Relaxed crystal structures

PbCu2O2 (C2/c), relaxed in PBE:
{"group": "C2/c", "cell": {"a": 8.249, "b": 8.468, "c": 6.091, "beta": 132.16}, "sites": [["Pb", "4e", 0, 0.3738, 0.25], ["Cu", "4a", 0, 0, 0], ["Cu", "4c", 0.25, 0.25, 0], ["O", "8f", 0.1727, 0.1776, 0.207]]}

SrCu2O2 (I41/amd), relaxed in PBE:
{"group": "I4_1/amd", "origin": 2, "cell": {"a": 5.554, "c": 9.817}, "sites": [["Sr", "4a", 0, 0.75, 0.125], ["Cu", "8d", 0, 0, 0.5], ["O", "8e", 0, 0.25, 0.6247]]}

LaCuOS (P4/nmm), relaxed in PBE:
{"group": "P4/nmm", "origin": 2, "cell": {"a": 3.997, "c": 8.558}, "sites": [["La", "2c", 0.25, 0.25, 0.1481], ["Cu", "2b", 0.75, 0.25, 0.5], ["O", "2a", 0.75, 0.25, 0], ["S", "2c", 0.25, 0.25, 0.6595]]}

CsCu3O2 (P-3m1), relaxed in PBE:
{"group": "P-3m1", "cell": {"a": 5.211, "c": 5.725}, "sites": [["Cs", "1b", 0, 0, 0.5], ["Cu", "3e", 0.5, 0, 0], ["O", "2d", "1/3", "2/3", 0.1895]]}

RbCu3O2 (P-3m1), relaxed in PBE:
{"group": "P-3m1", "cell": {"a": 5.17, "c": 5.437}, "sites": [["Rb", "1b", 0, 0, 0.5], ["Cu", "3e", 0.5, 0, 0], ["O", "2d", "1/3", "2/3", 0.2026]]}

CuScO2 (P63/mmc), relaxed in PBE:
{"group": "P6_3/mmc", "cell": {"a": 3.245, "c": 11.427}, "sites": [["Sc", "2a", 0, 0, 0], ["Cu", "2c", "1/3", "2/3", 0.25], ["O", "4f", "1/3", "2/3", 0.0891]]}

Sc2O3 (R-3c), relaxed in PBE:
{"group": "R-3c", "cell": {"a": 5.361, "c": 14.327}, "sites": [["Sc", "12c", 0, 0, 0.356], ["O", "18e", 0.2997, 0, 0.25]]}
